Relaxed point defects in MgCs2O2 (Ibam)

Each is one defect in a periodic cell, named by the atoms that it adds and removes. Nearby atoms may have rearranged, and its site needn't be the most stable one. Unless it was free, the lattice is the bulk crystal's, which may come from another functional.

One O vacancy (Cs20Mg10O19, charge +2), relaxed in r2SCAN:
49
Lattice="3.7914 5.5696 -8.2027 3.7914 -5.5696 -8.2027 -11.3742 5.5696 -2.7342" pbc="T T T"
Mg -4 5.28 -17.52
O -4.979 6.466 -16.399
O -2.683 4.625 -16.33
Mg -3.828 5.62 -14.965
Cs -4.947 1.776 -13.839
O -1.085 0.962 -13.702
Cs 2.528 1.642 -13.748
Cs -1.368 3.838 -13.75
O -2.784 6.67 -13.668
O -4.873 4.612 -13.616
Mg -0.007 0.003 -12.312
Mg -3.757 5.629 -12.29
Cs 1.131 3.822 -11.162
Cs 5 1.671 -10.981
O -2.681 4.613 -10.966
Cs -1.242 7.321 -10.998
O -1.125 -0.955 -10.949
O 1.015 1.024 -10.921
Cs -2.524 1.67 -10.926
Cs -6.101 3.966 -10.912
O -4.883 6.53 -10.896
Cs -5.09 9.294 -10.901
Cs 2.474 -1.572 -10.782
Mg -0.064 0.012 -9.574
Mg -3.694 5.584 -9.56
Cs -1.265 3.867 -8.266
Cs 1.195 -3.899 -8.23
Cs -2.55 -1.664 -8.184
O 1.054 -1.011 -8.242
O -1.097 0.98 -8.178
Cs 2.424 1.687 -8.206
O -4.802 4.56 -8.247
O 3.036 4.63 -8.241
O -2.669 6.558 -8.186
Cs -6.28 7.103 -8.239
Cs -4.964 1.735 -7.914
Mg 0.005 -0.025 -6.859
Mg -3.758 5.54 -6.834
Cs 2.539 -1.717 -5.526
O 1.141 1.026 -5.543
O -0.966 -1.012 -5.432
Cs -2.406 1.719 -5.375
Cs -6.435 4.036 -5.41
O -2.677 4.589 -5.447
Cs 0.944 3.853 -5.331
Mg 0.13 0.034 -4.178
O 1.269 -0.907 -2.77
O -0.945 1.022 -2.765
Mg -0.091 -0.231 -1.627

One O vacancy (Cs20Mg10O19, charge +1, atomic moments summing to 0.2 μB), loosely relaxed in r2SCAN:
49
Lattice="3.7914 5.5696 -8.2027 3.7914 -5.5696 -8.2027 -11.3742 5.5696 -2.7342" pbc="T T T"
Mg -3.939 5.427 -17.634
O -2.758 4.583 -16.353
O -5.034 6.443 -16.384
Mg -3.861 5.584 -14.996
Cs -4.984 1.753 -13.792
O -1.058 0.981 -13.718
Cs 2.563 1.611 -13.673
Cs -1.344 3.871 -13.731
O -2.785 6.647 -13.705
O -4.891 4.618 -13.594
Mg -0.005 0.017 -12.312
Mg -3.742 5.625 -12.297
Cs 1.202 3.859 -11.101
O -1.144 -0.935 -10.966
O -2.624 4.631 -10.978
Cs -1.248 7.338 -11.042
O 1.037 0.999 -10.916
Cs -2.569 1.696 -10.923
Cs 5.029 1.703 -10.915
Cs -6.221 4.068 -10.897
O -4.786 6.58 -10.89
Cs -5.038 9.379 -10.892
Cs 2.48 -1.635 -10.795
Mg -0.061 0 -9.577
Mg -3.657 5.584 -9.564
Cs 1.161 -3.938 -8.28
Cs -1.23 3.85 -8.265
Cs -6.251 7.154 -8.256
Cs -2.51 -1.712 -8.161
O 1.028 -1.036 -8.243
O -1.094 0.968 -8.176
Cs 2.42 1.695 -8.191
O -4.764 4.572 -8.24
O 2.852 4.601 -8.239
O -2.602 6.531 -8.178
Cs -4.998 1.703 -7.992
Mg 0.004 -0.041 -6.85
Mg -3.723 5.546 -6.834
Cs 2.499 -1.786 -5.535
O 1.116 0.978 -5.518
Cs -6.416 4.037 -5.474
O -0.988 -1.051 -5.448
Cs -2.374 1.698 -5.397
Cs 1.056 3.856 -5.39
O -2.678 4.58 -5.432
Mg 0.082 -0.009 -4.14
O -1.032 0.976 -2.782
O 1.196 -0.931 -2.736
Mg -0.05 -0.096 -1.498

One Cs vacancy (Cs19Mg10O20, charge -1), loosely relaxed in r2SCAN:
49
Lattice="3.7914 5.5696 -8.2027 3.7914 -5.5696 -8.2027 -11.3742 5.5696 -2.7342" pbc="T T T"
Mg -3.888 5.581 -17.787
O -4.993 6.559 -16.458
O -2.728 4.696 -16.399
Mg -3.906 5.62 -15.062
Cs 2.625 1.754 -13.872
O -5.052 4.524 -13.839
Cs -1.341 4.142 -13.627
O -0.749 1.147 -13.504
O -3.04 6.565 -13.533
Cs -5.075 1.758 -13.301
Mg 0.364 -0.098 -12.325
Mg -4.2 5.427 -12.289
Cs 5.016 1.789 -11.108
O -0.808 -1.101 -11.032
Cs -2.184 1.535 -11.014
Cs 1.388 3.703 -10.965
O 1.476 0.751 -10.896
O -6.64 1.03 -10.944
O -3.099 4.452 -10.914
O -5.28 6.449 -10.94
Cs -1.633 7.12 -10.931
Cs -5.177 9.325 -10.94
Cs 3.381 -1.636 -10.134
Mg 0.244 -0.176 -9.603
Mg -4.176 5.511 -9.573
Cs -5.128 1.952 -8.697
Cs -8.49 3.898 -8.566
Cs 1.173 -3.97 -8.452
O -2.936 6.648 -8.389
O -0.88 0.936 -8.348
Cs -1.42 3.862 -8.289
O 2.697 4.54 -8.252
Cs -2.56 -1.516 -8.213
O 1.125 -1.131 -8.114
Cs 2.689 1.621 -8.137
O -5.063 4.718 -7.981
Cs -6.474 7.353 -7.965
Mg 0.054 -0.006 -6.847
Mg -3.775 5.722 -6.844
O -2.53 4.655 -5.693
O -1.091 -0.905 -5.466
O 1.189 0.942 -5.508
Cs -6.25 3.901 -5.469
Cs 1.066 3.849 -5.442
Cs -2.484 1.851 -5.144
Mg 0.116 0.005 -4.124
O -0.988 1.031 -2.772
O 1.099 -0.979 -2.699
Mg -0.018 -0.004 -1.385

One interstitial O atom (Cs20Mg10O21, charge -2), loosely relaxed in r2SCAN:
51
Lattice="3.7914 5.5696 -8.2027 3.7914 -5.5696 -8.2027 -11.3742 5.5696 -2.7342" pbc="T T T"
Mg -3.823 5.554 -17.79
O -2.862 4.49 -16.408
O -4.835 6.595 -16.42
Mg -3.875 5.53 -15.057
Cs 2.57 1.792 -14.237
O -1.17 1.006 -13.652
O -4.992 4.577 -13.714
O -2.798 6.483 -13.692
Cs -1.437 3.838 -13.557
Cs -4.942 1.664 -13.514
Mg -0.003 0.009 -12.357
Mg -3.909 5.571 -12.321
Cs 2.658 -1.567 -11.162
Cs 4.911 1.695 -11.208
O -1.163 -0.983 -11.093
Cs 1.364 3.845 -11.059
Cs -6.504 3.939 -11.041
O -5.05 6.512 -11.001
Cs -5.141 9.337 -10.992
O 1.067 0.812 -10.92
O -6.434 0.933 -10.9
O -2.898 4.529 -10.929
Cs -2.412 1.565 -10.74
Cs -1.233 7.371 -10.493
Mg -4.004 5.541 -9.608
Mg -0.016 -0.383 -9.511
Cs 2.468 1.681 -8.429
O -0.517 -1.969 -8.296
O 2.707 4.63 -8.255
O -3.01 6.575 -8.266
Cs -6.515 7.227 -8.281
Cs 1.64 -3.602 -8.234
O -0.866 0.933 -8.177
Cs -5.233 1.764 -8.23
Cs -1.319 3.999 -8.226
O -5.098 4.591 -8.213
Cs -2.91 -1.347 -8.131
O 1.916 -0.828 -8.054
Cs -8.547 4.014 -8.099
Mg 0.172 -0.383 -6.938
Mg -3.984 5.586 -6.871
Cs 1.37 3.668 -5.618
O -2.822 4.562 -5.601
O 1.233 0.861 -5.465
Cs -2.387 1.545 -5.515
O -0.987 -1.035 -5.33
Cs -6.233 3.745 -5.283
Mg 0.153 -0.01 -4.098
O -0.897 1.059 -2.783
O 1.162 -0.998 -2.672
Mg 0.043 0.021 -1.37

One interstitial O atom (Cs20Mg10O21, charge -1, atomic moments summing to 0.9 μB), loosely relaxed in r2SCAN:
51
Lattice="3.7914 5.5696 -8.2027 3.7914 -5.5696 -8.2027 -11.3742 5.5696 -2.7342" pbc="T T T"
Mg -3.703 5.514 -17.783
O -2.691 4.545 -16.377
O -4.794 6.539 -16.446
Mg -3.787 5.542 -15.05
Cs 2.559 1.803 -14.107
O -1.159 1.023 -13.665
O -4.908 4.556 -13.722
O -2.77 6.536 -13.666
Cs -4.971 1.646 -13.581
Cs -1.347 3.876 -13.506
Mg -0.007 0.05 -12.343
Mg -3.86 5.57 -12.316
Cs 2.56 -1.59 -11.171
Cs 4.952 1.631 -11.167
O -1.147 -0.983 -11.072
Cs -6.426 3.882 -11.063
Cs -5.143 9.28 -11.077
Cs 1.361 3.799 -10.965
O -5.058 6.468 -11.006
O -6.387 0.924 -10.932
O 1.036 0.897 -10.9
O -2.83 4.575 -10.913
Cs -2.507 1.59 -10.825
Cs -1.218 7.332 -10.587
Mg -3.964 5.559 -9.602
Mg -0.052 -0.26 -9.532
O 1.542 -0.839 -8.251
Cs 2.537 1.647 -8.3
O -2.982 6.643 -8.267
Cs 1.686 -3.789 -8.242
O -0.388 -1.914 -8.199
Cs -2.971 -1.451 -8.198
O -1.064 0.929 -8.198
Cs -5.156 1.774 -8.204
Cs -1.354 3.902 -8.214
O 2.852 4.523 -8.233
O -5.028 4.597 -8.206
Cs -6.4 7.277 -8.218
Cs -8.658 3.967 -8.113
Mg -0.041 -0.257 -6.896
Mg -3.93 5.613 -6.864
Cs 1.382 3.737 -5.591
O -2.774 4.623 -5.568
O 1.132 0.833 -5.549
Cs -2.555 1.583 -5.446
O -1.159 -0.96 -5.335
Cs -6.24 3.81 -5.344
Mg 0.068 -0.006 -4.116
O 1.156 -1.026 -2.763
O -0.888 1.055 -2.732
Mg 0.104 -0.029 -1.388

One interstitial Cs atom (Cs21Mg10O20, charge +1), relaxed in r2SCAN:
51
Lattice="3.7914 5.5696 -8.2027 3.7914 -5.5696 -8.2027 -11.3742 5.5696 -2.7342" pbc="T T T"
Mg -3.929 5.579 -17.794
O -2.855 4.544 -16.447
O -4.977 6.55 -16.411
Mg -3.872 5.576 -15.052
Cs 3.801 0.123 -15.037
O -0.961 0.95 -13.657
Cs -1.4 3.943 -13.678
O -2.764 6.567 -13.73
O -4.875 4.558 -13.641
Cs -5.138 1.453 -13.469
Cs 1.94 2.256 -13.314
Mg 0.122 -0.062 -12.308
Mg -3.785 5.599 -12.31
Cs 2.905 -1.439 -11.35
Cs -2.431 1.473 -11.138
Cs 5.061 1.708 -11.115
O -0.917 -1.078 -10.968
O -6.628 0.954 -10.963
Cs -6.193 3.955 -10.96
O -2.697 4.562 -10.975
O 1.075 1.038 -10.913
O -4.813 6.565 -10.894
Cs -5.163 9.39 -10.949
Cs -1.266 7.274 -10.755
Cs 0.876 4.13 -10.541
Mg 0.076 -0.034 -9.58
Mg -3.708 5.575 -9.568
Cs 1.849 -3.314 -8.576
Cs 2.694 1.63 -8.389
O -1.145 0.812 -8.275
Cs -5.162 1.568 -8.3
Cs -1.915 3.36 -8.293
Cs -2.617 -1.613 -8.227
O 1.236 -0.775 -8.165
Cs -8.752 3.945 -8.191
O -4.732 4.547 -8.177
O 2.51 4.638 -8.207
O -2.606 6.549 -8.206
Cs -6.229 7.117 -8.121
Mg 0.005 0.05 -6.843
Mg -3.657 5.578 -6.826
O -1.227 -0.776 -5.523
O -2.514 4.633 -5.479
O 1.155 0.807 -5.408
Cs 1.916 3.354 -5.366
Cs -6.222 3.819 -5.449
Cs -2.703 1.616 -5.291
Mg -0.072 -0.036 -4.105
O -1.076 1.037 -2.774
O 0.92 -1.075 -2.713
Mg -0.124 -0.06 -1.377

O in place of one Mg atom (Cs20Mg9O21, charge +1, atomic moments summing to 0.9 μB), loosely relaxed in r2SCAN:
50
Lattice="3.7914 5.5696 -8.2027 3.7914 -5.5696 -8.2027 -11.3742 5.5696 -2.7342" pbc="T T T"
O -3.761 5.243 -17.771
O -3.385 4.431 -16.623
Cs 1.241 3.733 -16.386
Mg -4.066 5.703 -15.03
Cs -4.873 1.736 -13.928
O -2.644 6.492 -13.928
O -0.988 0.958 -13.775
Cs -1.284 3.833 -13.688
Cs 2.639 1.688 -13.637
O -4.823 4.612 -13.594
O 5.986 1.24 -13.218
Mg -3.588 5.658 -12.364
Mg 0.006 0.019 -12.302
O -6.002 1.244 -11.39
Cs -6.253 4.098 -11.151
O -2.437 4.652 -11.063
Cs 2.393 -1.793 -11.009
O -1.128 -1.024 -11.002
Cs -2.623 1.69 -10.969
Cs 1.209 3.84 -10.966
O -4.592 6.625 -10.929
Cs -4.955 9.577 -10.935
O 0.998 0.951 -10.826
Cs 4.863 1.744 -10.678
Cs -0.887 7.218 -10.674
Mg -0.155 -0.084 -9.55
Mg -3.518 5.527 -9.636
Cs -5.442 1.708 -8.522
Cs -6.047 7.032 -8.373
O -4.619 4.5 -8.305
O -1.29 0.881 -8.213
Cs -1.245 3.729 -8.199
O -2.498 6.455 -8.19
O 0.833 -1.074 -8.096
Cs 2.238 1.48 -8.058
Cs -8.909 4.096 -7.997
O 3.399 4.431 -7.965
Cs 1.668 -3.87 -7.883
Mg -3.632 5.495 -6.853
Mg -0.267 -0.045 -6.767
Cs -2.906 1.636 -5.713
O 0.798 1.054 -5.468
Cs 1.177 4.004 -5.47
Cs -6.178 3.791 -5.397
O -2.66 4.544 -5.405
O -1.353 -0.925 -5.347
Mg -0.203 0.073 -4.04
O 1.044 -0.957 -2.81
O -1.159 0.898 -2.478
Mg 0.269 0.119 -1.376
